Relaxed structures: amorphous SiO2/HfO2 with an oxide layer of 75% Ba and 25% Pr

Each slab has the added oxide between SiO2 below and HfO2 above. Learned potentials melted, quenched and relaxed it. DFT then relaxed only its middle, for up to 12 steps.

A slab (Ba6Hf24O105Pr2Si24), relaxed in r2SCAN:
161
Lattice="10.5 0 0 0 10.5 0 0 0 30" pbc="T T F"
O 4.413 2.258 5.391
O 3.94 5.146 5.441
O 2.058 3.404 5.58
O 4.41 7.723 5.695
O 5.436 10.142 5.782
O 2.868 0.084 5.852
Si 3.628 3.621 5.925
O 1.858 6.798 5.85
O 9.622 7.086 5.899
Si 4.308 0.776 6.14
O 0.536 1.276 6.088
O 7.02 7.79 6.057
Si 3.434 6.524 6.177
Si 5.616 8.594 6.346
O 0.703 9.109 6.269
O 10.113 3.799 6.421
Si 0.883 2.815 6.509
O 7.891 5.193 6.53
Si 0.564 7.515 6.527
Si 1.424 10.497 6.588
Si 8.194 6.815 6.651
O 8.135 2.381 7.242
Si 8.693 3.921 7.194
O 3.928 3.719 7.514
O 4.317 1.161 7.731
O 3.536 6.479 7.787
O 1.507 2.741 8.025
O 5.439 8.671 7.963
O 0.491 7.145 8.123
O 1.609 0.13 8.21
O 8.406 7.182 8.231
O 6.822 0.281 8.259
Si 7.302 1.797 8.526
Si 4.563 2.6 8.468
O 6.127 2.892 8.566
O 8.848 4.271 8.755
Si 1.221 1.483 9.012
Si 6.03 9.64 9.113
Si 9.74 7.282 9.17
O 10.187 1.476 9.388
Si 3.311 6.287 9.391
O 2.433 4.986 9.92
O 4.061 2.98 10.012
O 9.962 8.712 10.041
O 2.388 1.144 10.05
O 7.768 1.863 10.067
O 4.983 10.357 10.155
Si 8.853 4.644 10.341
O 9.688 6.087 10.299
O 2.794 7.624 10.264
O 6.874 8.927 10.327
O 4.677 6.234 10.365
Si 9.27 1.819 10.661
Si 2.907 3.774 10.926
O 9.582 3.344 11.115
O 7.522 4.854 11.164
Si 3.934 7.289 11.432
Si 5.802 9.669 11.416
Si 10.165 9.585 11.491
O 9.296 0.51 11.579
Si 2.156 1.173 11.63
O 1.729 2.806 11.57
O 1.155 10.376 11.863
O 4.963 8.402 12.013
Ba 5.989 2.872 12.243
O 3.66 4.22 12.294
O 3.537 1.062 12.437
O 6.467 0.052 12.508
Ba 7.805 6.91 12.656
O 9.8 8.63 12.685
O 3.283 6.68 12.775
Si 3.825 5.308 13.569
O 5.402 5.329 13.848
Si 3.715 0.984 14.132
O 3.905 9.906 14.435
O 5.077 1.78 14.501
Ba 1.394 9.085 14.492
O 2.309 1.505 14.693
Pr 6.188 9.717 14.779
O 2.916 5.123 14.889
O 7.474 7.47 15.183
O 0.143 6.878 15.401
O 7.49 0.465 16.023
Hf 1.601 5.998 16.354
Hf 8.917 6.99 16.449
O 2.938 7.519 16.374
Ba 5.331 6.424 16.488
Ba 6.841 2.812 16.584
O 8.839 4.964 16.587
O 1.49 9.867 16.846
Pr 2.296 2.153 16.918
O 5.623 8.992 16.937
O 0.947 4.198 16.985
O 9.121 8.887 17.22
O 3.825 0.519 17.578
Hf 3.337 9.075 17.751
Hf 7.322 9.934 17.782
O 0.752 6.496 18.237
O 4.264 2.981 18.262
O 6.517 1.192 18.439
Hf 9.897 4.774 18.401
Hf 0.128 9.892 18.362
O 8.487 6.494 18.496
O 0.914 1.297 18.605
O 4.311 7.211 18.643
O 8.859 0.435 18.745
O 8.487 3.419 19.012
O 1.836 8.921 19.171
Hf 4.646 1.211 19.347
O 6.869 8.807 19.533
O 0.928 4.054 19.669
O 4.309 9.732 19.666
O 9.939 8.696 19.945
Hf 8.062 1.784 20.009
Hf 1.073 7.353 20.175
Hf 8.258 7.493 20.235
Hf 1.095 2.277 20.339
Ba 4.087 4.469 20.278
Hf 4.949 7.983 20.298
O 3.013 1.717 20.644
O 6.23 1.481 20.821
O 9.905 6.308 20.801
O 6.399 6.582 20.814
O 2.942 6.762 20.834
O 9.869 1.44 20.882
O 1.143 2.672 22.46
O 4.644 2.67 22.457
O 8.144 2.67 22.458
O 1.143 7.923 22.467
O 4.642 7.921 22.462
O 8.148 7.92 22.465
O 1.145 0.145 22.657
O 4.646 0.144 22.654
O 8.149 0.143 22.657
O 1.145 5.397 22.66
O 4.644 5.396 22.658
O 8.147 5.395 22.657
Hf 2.896 1.26 22.942
Hf 6.398 1.258 22.942
Hf 9.897 1.26 22.944
Hf 6.396 6.509 22.948
Hf 2.895 6.511 22.95
Hf 9.896 6.511 22.951
Hf 1.144 3.923 24.046
Hf 4.645 3.921 24.043
Hf 8.146 3.921 24.044
Hf 1.145 9.176 24.05
Hf 4.646 9.174 24.046
Hf 8.148 9.173 24.048
O 2.897 2.628 24.413
O 6.395 2.629 24.411
O 9.892 2.627 24.416
O 2.901 7.88 24.422
O 6.393 7.881 24.417
O 9.893 7.878 24.426
O 2.894 5.069 24.473
O 6.395 5.069 24.471
O 9.895 5.068 24.474
O 2.895 10.322 24.47
O 6.397 10.321 24.469
O 9.898 10.32 24.473

A slab (Ba6Hf24O105Pr2Si24), relaxed in r2SCAN:
161
Lattice="10.5 0 0 0 10.5 0 0 0 30" pbc="T T F"
O 0.461 9.756 5.351
O 0.655 1.933 5.456
O 9.621 7.134 5.546
O 3.019 0.403 5.784
O 9.746 4.379 5.85
Si 1.363 0.512 5.96
Si 9.87 8.713 6.045
O 8.379 9.39 6.034
Si 10.28 2.947 6.441
Si 9.252 5.818 6.494
O 5.738 10.232 6.464
Si 4.124 10.233 6.841
O 7.651 5.815 6.899
O 3.642 8.702 6.902
O 8.962 2.128 6.979
O 4.944 6.432 6.978
Si 7.14 9.61 7.091
O 2.16 6.698 7.441
O 0.056 8.493 7.497
O 1.25 0.537 7.577
Si 3.674 7.267 7.613
Si 6.43 6.566 7.692
O 0.745 3.134 7.757
O 6.796 8.162 7.755
O 10.139 5.967 7.85
Si 0.728 7.141 8.093
O 7.773 0.113 8.205
O 4.055 0.388 8.335
Si 8.644 1.46 8.431
Si 0.999 1.764 8.613
O 6.143 5.999 9.214
O 3.961 7.389 9.208
O 10.058 1.419 9.275
O 7.576 2.295 9.302
O 2.303 2.01 9.526
O 4.9 2.578 9.526
Si 3.841 1.361 9.562
O 1.113 7.395 9.666
Ba 1.722 4.684 10.17
Si 4.896 6.43 10.225
Si 6.35 2.609 10.328
O 4.006 0.361 10.78
O 6.69 4.1 10.8
O 3.945 5.288 10.798
Si 1.023 8.037 11.241
O 10.147 8.81 11.23
O 9.253 5.267 11.438
O 6.083 1.544 11.542
O 5.44 7.282 11.486
O 2.119 9.13 11.784
Si 7.868 4.453 11.88
O 7.846 8.302 11.893
O 8.902 0.336 12.113
Si 4.999 0.427 12.076
O 8.49 2.956 12.089
O 0.962 6.599 12.075
Si 9.091 9.231 12.395
O 1.551 1.362 12.494
Si 6.384 8.102 12.525
O 5.812 9.633 12.521
O 0.786 4.049 12.582
Si 10.347 5.47 12.685
Si 2.248 10.405 12.948
Si 8.758 1.667 13.01
O 7.096 5.239 13.012
O 3.826 0.445 13.21
Si 1.022 2.606 13.495
Ba 3.978 5.127 13.787
O 7.457 1.419 13.935
O 10.043 2.054 13.928
O 9.445 8.958 13.917
O 5.204 2.982 13.964
O 9.655 5.819 14.043
O 6.406 7.567 14.05
O 1.787 9.821 14.328
O 2.029 3.026 14.637
Si 6.544 2.605 14.69
Hf 7.513 5.84 14.979
O 7.695 3.728 15.102
O 2.156 6.731 15.341
Pr 0.552 8.23 15.631
Ba 7.402 9.713 15.638
Ba 3.661 1.401 16.049
O 5.73 5.666 15.967
O 6.357 1.884 16.112
O 8.58 6.646 16.422
Ba 4.088 7.994 16.375
O 8.912 0.698 16.934
Hf 8.196 2.644 16.939
Ba 1.631 4.732 17.079
O 1.844 9.578 17.138
O 5.385 10.029 17.076
O 9.655 3.992 17.213
O 4.019 3.652 17.592
O 7.229 4.123 17.862
Hf 5.388 5.013 17.985
Hf 8.802 5.547 18.293
O 3.942 6.443 18.418
O 0.091 6.554 18.41
O 7.268 1.628 18.644
O 6.978 6.528 18.618
O 3.603 0.806 18.704
O 0.234 1.421 18.665
Hf 8.976 0.283 18.926
Hf 1.728 10.434 18.929
Hf 5.576 0.067 18.962
O 7.454 9.46 19.182
O 10.311 9.356 19.317
O 1.546 3.858 19.572
O 5.083 8.866 19.841
O 8.934 3.939 19.936
O 5.614 4.048 19.871
O 2.183 8.767 19.914
Pr 3.583 2.83 19.967
Hf 0.342 7.565 20.114
Hf 0.172 2.716 20.236
Hf 3.66 7.388 20.188
Hf 6.965 7.724 20.174
Hf 7.159 2.887 20.256
O 8.888 6.86 20.527
O 5.601 1.365 20.634
O 1.762 1.288 20.709
O 8.896 1.341 20.683
O 1.926 6.415 20.732
O 5.425 6.545 20.794
O 0.167 2.512 22.341
O 3.664 2.514 22.338
O 7.165 2.515 22.339
O 0.169 7.765 22.334
O 3.667 7.764 22.336
O 7.169 7.765 22.335
O 0.163 5.237 22.535
O 3.667 5.237 22.534
O 7.164 5.237 22.533
O 0.166 10.486 22.535
O 3.666 10.487 22.531
O 7.168 10.489 22.533
Hf 1.916 1.101 22.823
Hf 5.417 1.101 22.82
Hf 8.918 1.102 22.824
Hf 1.915 6.351 22.819
Hf 5.416 6.352 22.82
Hf 8.914 6.351 22.821
Hf 0.165 3.765 23.925
Hf 3.665 3.764 23.923
Hf 7.163 3.765 23.923
Hf 0.166 9.012 23.922
Hf 3.666 9.015 23.921
Hf 7.167 9.015 23.921
O 1.916 2.469 24.295
O 5.415 2.468 24.293
O 8.917 2.47 24.296
O 1.915 4.91 24.346
O 5.415 4.911 24.348
O 8.912 4.91 24.349
O 1.915 7.719 24.29
O 5.418 7.721 24.291
O 8.916 7.72 24.292
O 1.917 10.16 24.348
O 5.415 10.161 24.345
O 8.915 10.162 24.35

A slab (Ba6Hf24O105Pr2Si24), relaxed in r2SCAN:
161
Lattice="10.5 0 0 0 10.5 0 0 0 30" pbc="T T F"
O 3.448 8.718 5.355
O 0.634 7.739 5.51
O 6.03 9.548 5.485
O 8.596 8.468 5.843
O 4.009 0.845 5.951
O 7.993 0.663 6.116
Si 2.166 7.961 6.081
Si 4.506 9.771 6.066
O 9.42 3.087 6.235
O 9.349 5.873 6.326
O 2.666 6.396 6.307
Si 7.485 9.611 6.258
O 3.148 3.468 6.418
Si 9.773 7.464 6.399
O 10.472 0.589 6.501
Si 9.185 1.55 6.794
Si 3.411 1.947 7.014
Si 9.834 4.478 7.04
Si 2.521 4.906 7.015
O 0.948 4.583 7.189
O 1.863 9.152 7.195
O 6.664 5.344 7.502
Si 1.078 0.036 7.556
O 2.069 1.305 7.672
O 4.611 9.432 7.664
O 7.209 9.273 7.82
O 10.144 7.732 7.976
O 4.399 2.02 8.311
O 8.902 1.745 8.395
O 3.348 5.159 8.372
O 9.188 4.302 8.528
Si 5.838 8.989 8.618
Si 6.275 5.875 8.879
O 0.243 10.16 8.896
O 5.655 7.423 9.007
Si 0.018 8.602 9.358
Si 3.875 1.801 9.849
Si 3.77 4.755 9.87
Si 8.697 4.806 9.924
O 5.379 4.872 9.879
Si 8.672 1.973 9.969
O 7.619 6.009 9.984
O 1.544 8.44 10.021
O 5.87 9.717 10.026
O 3.048 0.393 10.101
O 3.222 3.245 10.269
O 7.679 0.859 10.544
O 8.005 3.412 10.478
O 9.443 8.399 10.519
O 5.178 1.686 10.831
O 10.007 5.162 10.818
Si 2.54 9.473 10.796
Si 6.197 0.462 10.995
O 9.977 1.871 10.971
O 3.268 5.836 10.976
O 3.791 8.515 11.187
Pr 7.414 8.029 11.576
Si 3.99 7.029 11.849
O 5.533 6.73 12.184
O 1.8 9.978 12.17
Si 9.98 5.245 12.428
O 6.228 10.233 12.406
Si 9.887 2.123 12.567
O 8.791 6.249 12.864
O 9.752 3.72 12.985
O 0.842 5.876 13.045
Ba 6.531 4.32 13.129
O 3.139 7.104 13.236
O 0.789 1.68 13.278
O 8.63 1.481 13.38
Si 1.745 0.366 13.53
O 8.198 9.046 13.579
Pr 10.249 8.028 13.932
O 3.198 0.849 14.092
O 5.801 1.96 14.117
Si 2.19 6.066 14.056
Hf 7.194 0.15 14.177
O 2.906 4.723 14.491
O 1.004 9.919 14.6
Si 4.588 1.229 14.934
O 1.571 6.972 15.242
O 5.368 10.312 15.309
O 7.82 4.635 15.451
Ba 9.639 2.484 15.752
O 8.999 7.711 15.951
O 8.083 0.175 16.06
O 4.196 1.98 16.32
Ba 2.647 9.094 16.426
Hf 8.5 5.898 16.698
Ba 3.213 4.368 16.834
O 10.179 4.687 16.973
O 0.021 0.394 17.148
Hf 9.192 9.343 17.193
O 0.515 8.173 17.575
O 6.844 6.431 17.652
Ba 6.097 0.809 17.848
O 7.497 9.146 18.442
O 1.346 2.767 18.474
O 4.252 6.352 18.631
O 4.622 9.241 18.571
O 9.258 2.546 18.829
Hf 0.039 4.247 18.855
Hf 5.864 7.612 18.853
Hf 0.404 0.953 18.994
O 9.334 6.081 18.952
O 9.845 9.571 19.256
O 2.196 0.166 19.383
O 1.586 5.57 19.377
Hf 0.5 7.482 19.358
O 7.51 0.742 20.295
O 7.392 4.2 20.327
O 2.202 7.98 20.26
Hf 3.61 9.557 20.299
Ba 3.062 2.551 20.37
Hf 3.393 6.175 20.384
O 7.237 7.563 20.379
Hf 8.248 9.382 20.445
Hf 8.409 2.481 20.672
Hf 8.307 5.873 20.727
O 4.726 7.768 20.82
O 4.637 0.657 20.862
O 10.116 1.105 20.899
O 9.907 4.289 20.889
O 4.383 4.528 20.88
O 9.738 7.724 20.959
O 1.257 2.567 22.5
O 6.507 2.557 22.501
O 1.259 6.056 22.494
O 6.508 6.059 22.497
O 1.259 9.559 22.499
O 6.51 9.553 22.5
O 3.982 2.557 22.693
O 9.23 2.562 22.691
O 3.984 6.056 22.691
O 9.233 6.059 22.687
O 3.983 9.556 22.691
O 9.235 9.562 22.693
Hf 5.098 0.806 22.984
Hf 10.347 0.812 22.983
Hf 5.098 4.308 22.983
Hf 10.35 4.311 22.981
Hf 5.102 7.806 22.984
Hf 10.35 7.808 22.978
Hf 2.513 2.558 24.082
Hf 7.764 2.559 24.084
Hf 2.514 6.056 24.079
Hf 7.767 6.057 24.081
Hf 2.515 9.555 24.081
Hf 7.765 9.557 24.082
O 1.221 0.814 24.453
O 3.661 0.805 24.506
O 6.47 0.807 24.453
O 8.911 0.81 24.509
O 1.222 4.314 24.456
O 3.664 4.307 24.507
O 6.473 4.311 24.453
O 8.914 4.309 24.506
O 1.223 7.808 24.45
O 3.663 7.806 24.507
O 6.474 7.808 24.457
O 8.915 7.807 24.503

A slab (Ba6Hf24O105Pr2Si24), relaxed in r2SCAN:
161
Lattice="10.5 0 0 0 10.5 0 0 0 30" pbc="T T F"
O 0.962 0.732 5.506
O 6.463 9.793 5.452
O 8.982 10.395 5.513
O 3.79 0.089 5.734
O 8.366 7.775 5.69
O 9.45 2.54 5.754
O 7.145 3.904 5.833
Si 7.912 9.303 6.031
Si 9.97 1.032 6.113
O 9.337 5.275 6.063
O 4.889 5.607 6.136
O 4.597 8.189 6.18
Si 5.062 9.721 6.29
Si 2.286 0.317 6.37
O 4.737 3.018 6.376
Si 8.681 3.822 6.401
Si 5.747 4.28 6.568
Si 9.066 6.73 6.745
Si 4.341 6.861 7.041
O 0.046 7.358 7.075
O 1.889 9.407 7.081
O 2.49 1.681 7.243
O 2.732 6.909 7.386
Si 3.699 2.698 7.566
Si 1.471 7.931 7.639
O 9.979 0.842 7.729
O 7.829 9.237 7.665
O 5.452 10.163 7.829
O 8.748 3.639 8.021
O 8.011 6.479 8.005
O 3.157 4.156 8.106
O 6.177 4.528 8.119
O 5.326 6.929 8.351
O 0.675 4.201 8.745
Si 6.609 5.971 8.725
Si 6.807 9.943 8.719
O 4.516 2.015 8.785
O 7.626 0.847 9.06
Si 9.265 0.749 9.155
O 1.193 8.138 9.197
Si 9.771 3.643 9.255
Si 2.17 4.31 9.39
O 9.667 9.853 9.814
O 9.72 2.136 9.916
O 6.553 9.186 10.099
Si 3.631 1.841 10.223
O 2.417 2.949 10.252
O 2.349 5.59 10.331
O 7.1 5.961 10.271
Si 0.063 8.562 10.263
O 9.247 4.585 10.447
O 2.875 0.429 10.519
O 9.584 7.277 10.456
Si 8.63 6.047 10.922
O 4.659 2.28 11.392
Ba 7.275 2.59 11.411
O 0.929 9.13 11.485
Si 6.753 9.367 11.757
Si 1.865 10.45 11.774
Si 2.86 5.843 11.911
O 3.408 7.373 11.986
O 7.483 0.241 12.079
O 4.087 4.776 12.072
O 0.94 1.13 12.289
O 7.6 8.091 12.273
O 5.27 9.218 12.394
O 8.633 5.823 12.51
Si 4.485 3.331 12.739
O 2.841 9.862 12.941
O 1.713 5.52 12.971
Si 3.899 8.585 12.967
Pr 1.126 3.203 13.347
O 5.953 3.398 13.323
Si 8.327 7.185 13.465
O 3.316 2.725 13.643
O 9.666 7.888 13.928
Ba 9.366 0.027 14.265
O 3.92 8.164 14.503
O 7.309 6.703 14.587
O 0.793 2.192 15.189
Ba 1.244 7.241 15.261
Ba 2.977 0.709 15.547
O 7.241 9.832 15.471
Ba 6.809 4.285 15.636
O 8.008 2.028 15.835
Pr 5.838 7.977 15.89
O 0.202 9.611 16.329
O 5.131 2.218 16.506
Hf 6.757 0.785 16.667
O 5.205 5.88 16.735
O 0.252 5.63 16.855
O 4.96 9.957 16.884
Ba 10.091 2.61 17.396
O 8.263 0.334 18.068
Hf 9.885 9.464 18.06
O 8.606 7.762 18.215
O 3.218 0.901 18.345
O 3.362 4.326 18.33
O 8.637 4.609 18.288
Hf 4.534 2.584 18.356
O 3.457 7.731 18.444
O 5.915 7.918 18.366
Hf 9.946 6.193 18.496
Hf 4.81 5.998 18.616
O 5.886 1.095 18.837
O 5.919 3.96 18.824
O 0.621 8.024 18.782
Hf 4.656 9.55 18.804
O 0.462 0.273 19.064
O 1.036 2.762 19.649
O 0.986 5.801 19.813
Hf 2.014 0.998 19.944
Hf 7.54 4.422 19.912
Hf 2.16 7.607 19.938
Hf 7.354 7.828 19.887
Hf 7.51 0.628 19.973
Hf 2.238 4.258 19.996
O 6.263 6.096 20.058
O 6.13 9.53 20.237
O 8.293 2.508 20.344
O 3.12 9.546 20.342
O 3.547 2.56 20.426
O 3.479 6.028 20.44
O 8.751 6.129 20.427
O 8.713 9.5 20.395
O 2.244 0.795 22.083
O 7.497 0.801 22.069
O 2.244 4.285 22.09
O 7.497 4.297 22.069
O 2.247 7.783 22.082
O 7.499 7.795 22.066
O 4.767 0.797 22.266
O 10.022 0.797 22.278
O 4.769 4.295 22.272
O 10.022 4.295 22.281
O 4.771 7.793 22.262
O 10.025 7.797 22.273
Hf 3.65 2.545 22.568
Hf 8.906 2.547 22.56
Hf 3.652 6.043 22.567
Hf 8.908 6.047 22.556
Hf 3.654 9.543 22.56
Hf 8.909 9.547 22.558
Hf 6.24 7.796 23.648
Hf 0.989 0.793 23.669
Hf 6.238 0.797 23.651
Hf 0.987 4.292 23.674
Hf 6.241 4.297 23.654
Hf 0.989 7.792 23.667
O 2.28 2.537 24.047
O 7.528 2.55 24.026
O 2.28 6.041 24.042
O 7.529 6.051 24.02
O 2.281 9.538 24.03
O 7.528 9.547 24.018
O 5.089 2.547 24.088
O 10.337 2.544 24.098
O 5.09 6.05 24.088
O 10.337 6.047 24.094
O 5.089 9.547 24.081
O 10.338 9.544 24.095

A slab (Ba6Hf24O105Pr2Si24), relaxed in r2SCAN:
161
Lattice="10.5 0 0 0 10.5 0 0 0 30" pbc="T T F"
O 3.967 4.629 5.484
O 3.258 1.998 5.719
O 1.226 3.705 5.775
O 4.621 7.228 5.817
Si 2.859 3.557 6.079
O 6.643 5.344 6.147
Si 5.016 5.669 6.231
O 9.648 1.973 6.548
O 9.304 4.615 6.527
O 6.356 9.007 6.481
O 3.869 9.921 6.536
O 8.404 7.239 6.585
O 8.76 9.915 6.708
Si 10.417 3.417 6.758
Si 4.815 8.59 6.751
Si 8.084 5.656 6.912
Si 3.644 0.997 6.966
Si 7.81 8.662 7.113
Si 8.967 0.831 7.496
O 5.014 1.647 7.555
O 2.965 3.715 7.69
O 4.716 5.544 7.809
O 2.458 1.23 8.108
O 7.546 1.38 8.055
O 0.539 3.223 8.277
O 4.599 8.04 8.28
O 8.011 5.58 8.54
O 2.336 6.853 8.464
Si 2.073 2.758 8.643
Si 6.07 1.26 8.702
Si 3.93 6.607 8.707
O 7.625 8.585 8.747
O 9.85 0.458 8.791
O 5.637 10.237 9.07
O 10.43 6.488 9.264
O 0.984 8.976 9.356
Si 1.221 7.388 9.511
Si 9.065 5.782 9.764
O 6.005 2.382 9.926
Si 6.62 9.159 9.871
Si 0.23 10.253 9.956
O 2.575 3.106 10.066
O 3.984 6.225 10.298
O 9.465 4.397 10.464
O 1.284 0.66 10.761
O 6.115 7.901 10.766
O 9.116 1.889 10.855
O 8.378 6.679 10.925
O 7.236 10.284 10.929
O 6.38 5.014 10.952
O 1.64 7.075 11.046
Si 5.839 3.475 11.167
O 9.677 9.826 11.155
Si 8.596 0.486 11.486
Si 9.837 3.22 11.49
Si 6.827 6.539 11.505
Si 2.974 6.319 11.59
Si 2.599 3.272 11.667
O 4.344 3.476 11.701
O 0.872 3.167 11.834
O 2.526 4.892 12.225
Si 1.748 0.547 12.358
O 2.631 9.637 12.402
O 2.822 1.809 12.479
O 6.617 2.813 12.468
O 3.558 7.224 12.801
Ba 5.194 0.262 12.929
O 9.069 3.49 12.932
O 8.271 0.933 13.009
O 6.854 6.662 13.075
Si 7.878 2.499 13.46
O 0.736 0.544 13.56
Ba 9.68 6.209 13.602
Si 2.722 8.452 13.589
O 1.367 7.851 14.203
Ba 4.028 4.149 14.544
O 3.712 9.14 14.665
O 6.7 10.235 14.85
O 7.598 2.556 15.014
O 4.776 1.739 15.06
Ba 9.485 10.095 15.096
O 9.139 7.592 15.523
Ba 6.279 7.809 15.56
O 1.987 2.649 15.742
Pr 2.92 0.554 15.976
O 10.495 5.118 16.067
Hf 6.36 1.153 16.181
O 5.533 5.291 16.27
O 2.645 5.452 16.519
Pr 0.796 7.244 16.528
O 1.101 9.784 16.859
Hf 1.343 3.941 16.99
O 8.023 0.258 17.131
O 4.942 10.453 17.146
Ba 8.051 4.554 17.38
O 6.315 2.585 17.926
Hf 4.412 5.142 17.863
O 10.251 3.305 18.187
O 3.055 3.639 18.344
O 9.901 8.483 18.445
O 3.853 6.876 18.494
O 6.601 8.396 18.482
Hf 8.218 9.768 18.783
Hf 0.984 9.981 18.816
O 2.941 9.295 18.89
Hf 4.973 9.822 19.038
O 1.624 1.324 19.058
O 6.004 5.456 19.113
O 1.197 6.503 19.254
O 9.732 0.453 19.493
O 8.482 6.091 19.633
O 6.751 0.3 19.688
O 4.399 1.063 19.785
Hf 6.296 2.273 19.878
Hf 10.087 2.394 19.896
Hf 2.988 2.503 20.005
Hf 6.703 7.047 20.022
Hf 2.827 7.576 19.977
Hf 9.998 7.231 20.061
O 8.197 3.04 20.351
O 4.821 8.355 20.539
O 1.217 3.388 20.614
O 4.749 3.459 20.556
O 8.281 8.507 20.567
O 1.104 8.727 20.557
O 2.984 2.102 22.18
O 6.48 2.104 22.179
O 9.979 2.101 22.176
O 2.983 7.352 22.179
O 6.476 7.352 22.18
O 9.982 7.351 22.176
O 2.984 4.629 22.371
O 6.478 4.63 22.373
O 9.983 4.627 22.371
O 2.984 9.878 22.372
O 6.479 9.88 22.37
O 9.981 9.879 22.371
Hf 1.234 3.513 22.659
Hf 4.731 3.512 22.663
Hf 8.23 3.513 22.66
Hf 1.232 8.764 22.657
Hf 4.732 8.762 22.661
Hf 8.23 8.764 22.66
Hf 2.984 0.848 23.763
Hf 6.482 0.849 23.762
Hf 9.982 0.851 23.76
Hf 2.983 6.098 23.762
Hf 6.48 6.098 23.764
Hf 9.983 6.099 23.759
O 1.228 2.144 24.133
O 4.735 2.143 24.139
O 8.234 2.143 24.135
O 1.229 7.393 24.129
O 4.731 7.391 24.137
O 8.233 7.39 24.13
O 4.73 4.948 24.194
O 8.231 4.949 24.186
O 1.235 4.951 24.186
O 1.234 10.203 24.184
O 4.732 10.2 24.19
O 8.231 10.201 24.186

A slab (Ba6Hf24O105Pr2Si24), relaxed in r2SCAN:
161
Lattice="10.5 0 0 0 10.5 0 0 0 30" pbc="T T F"
O 2.502 4.258 5.242
O 5.231 5.897 5.464
O 10.445 3.09 5.661
Si 3.899 4.96 5.892
O 7.493 2.953 6.086
O 7.966 6.501 6.121
O 4.702 3.563 6.219
Si 1.437 3.488 6.255
Si 9.06 3.06 6.601
Si 6.396 6.218 6.608
O 0.376 6.528 6.634
O 2.119 2.193 6.919
O 3.147 6.063 6.864
Si 6.14 3.351 6.968
Si 9.309 6.097 7.004
O 9.16 4.525 7.245
O 6.425 4.864 7.545
O 5.918 7.503 7.464
O 9.197 1.808 7.634
O 1.319 4.409 7.615
Si 1.668 5.991 7.555
O 5.834 2.175 8.038
O 5.696 10.062 8.203
O 3.481 0.656 8.284
Si 2.323 1.757 8.472
O 9.209 6.753 8.452
Si 6.169 8.598 8.624
Si 5.029 0.92 8.703
O 7.749 8.847 8.815
O 0.892 1.212 8.993
O 1.892 6.64 9.034
Si 9.854 1.72 9.117
O 2.878 2.833 9.493
Si 8.89 7.92 9.468
O 10.178 8.803 9.875
O 9.169 0.603 10.047
O 9.566 3.093 9.981
O 5.683 8.175 10.166
O 5.101 0.959 10.318
O 4.566 4.532 10.479
Si 1.787 6.398 10.637
Si 3.177 3.779 10.72
O 7.094 4.038 10.68
O 8.103 7.208 10.713
O 1.928 4.76 10.854
Si 10.043 10.046 10.938
O 0.215 6.604 11.06
Si 8.495 3.426 11.213
Si 6.649 7.536 11.335
Ba 3.261 9.653 11.438
Si 5.834 4.656 11.456
O 2.802 7.244 11.457
O 0.857 0.148 11.596
O 6.019 6.181 11.887
O 9.252 4.626 12.04
O 9.075 9.536 12.128
O 3.232 2.958 12.151
O 8.346 2.253 12.261
Si 10.079 5.961 12.375
Ba 0.545 2.531 12.633
O 6.929 8.423 12.689
Ba 6.236 0.743 12.924
O 5.517 3.914 12.891
O 9.16 6.977 13.227
Si 8.53 8.502 13.239
O 0.816 5.449 13.292
Si 4.039 3.494 13.508
O 4.152 9.874 13.83
O 3.185 4.733 14.115
O 4.307 2.323 14.521
Si 1.914 5.711 14.476
O 8.775 9.03 14.688
O 2.268 7.202 14.835
O 10.136 2.908 14.924
Ba 7.276 3.552 15.653
Pr 3.744 8.807 15.668
O 7.275 1.067 15.8
O 1.061 5.151 15.756
Ba 10.335 0.458 15.934
Si 0.26 3.756 16.152
Ba 9.886 7.19 16.519
Pr 3.643 2.104 16.807
O 1.457 2.852 16.774
O 2.078 9.954 16.808
O 9.43 4.331 16.947
O 5.715 9.646 16.922
Si 7.136 10.465 16.946
O 5.214 3.821 17.012
O 8.53 9.614 17.145
O 7.054 0.537 18.535
O 7.206 5.685 18.627
O 0.107 0.432 18.702
O 3.767 0.51 18.661
O 0.29 5.746 18.736
O 0.127 8.419 18.715
O 3.684 8.442 18.728
O 7.284 3.186 18.77
O 3.583 5.63 18.756
O 3.528 3.131 18.896
Hf 5.434 4.455 18.922
Hf 1.927 9.755 18.895
O 0.178 3.235 19.035
Hf 8.951 4.444 19.092
O 7.154 8.508 19.06
Hf 5.369 9.648 19.143
Hf 8.952 9.674 19.193
Hf 1.905 4.488 19.28
Hf 0.159 1.768 20.344
Hf 7.15 1.878 20.304
Hf 3.661 7.046 20.287
Hf 7.16 6.971 20.325
Hf 0.215 7.08 20.33
O 1.94 0.656 20.418
Hf 3.688 1.769 20.373
O 8.835 0.68 20.524
O 5.419 5.928 20.458
O 8.946 5.917 20.506
O 5.465 0.636 20.553
O 5.433 3.194 20.68
O 1.925 5.892 20.705
O 1.907 8.444 20.664
O 8.864 3.194 20.799
O 5.303 8.423 20.797
O 9.033 8.421 20.806
O 1.942 3.158 20.854
O 0.166 2.027 22.453
O 3.663 2.027 22.453
O 7.165 2.03 22.452
O 0.167 7.278 22.455
O 3.664 7.278 22.456
O 7.168 7.279 22.455
O 0.171 4.555 22.65
O 3.67 4.554 22.649
O 7.171 4.556 22.647
O 0.17 9.803 22.649
O 3.669 9.803 22.649
O 7.17 9.805 22.646
Hf 1.92 3.439 22.939
Hf 5.42 3.441 22.937
Hf 8.92 3.441 22.937
Hf 1.919 8.69 22.941
Hf 5.419 8.691 22.938
Hf 8.919 8.691 22.939
Hf 0.17 0.776 24.037
Hf 3.67 0.776 24.038
Hf 7.17 0.777 24.036
Hf 0.172 6.026 24.04
Hf 3.672 6.024 24.04
Hf 7.171 6.026 24.039
O 1.916 2.069 24.412
O 5.417 2.071 24.408
O 8.917 2.071 24.409
O 1.917 7.319 24.415
O 5.417 7.32 24.411
O 8.919 7.32 24.413
O 1.922 4.878 24.464
O 5.422 4.879 24.463
O 8.921 4.879 24.463
O 1.92 10.128 24.463
O 5.421 10.129 24.462
O 8.92 10.129 24.463
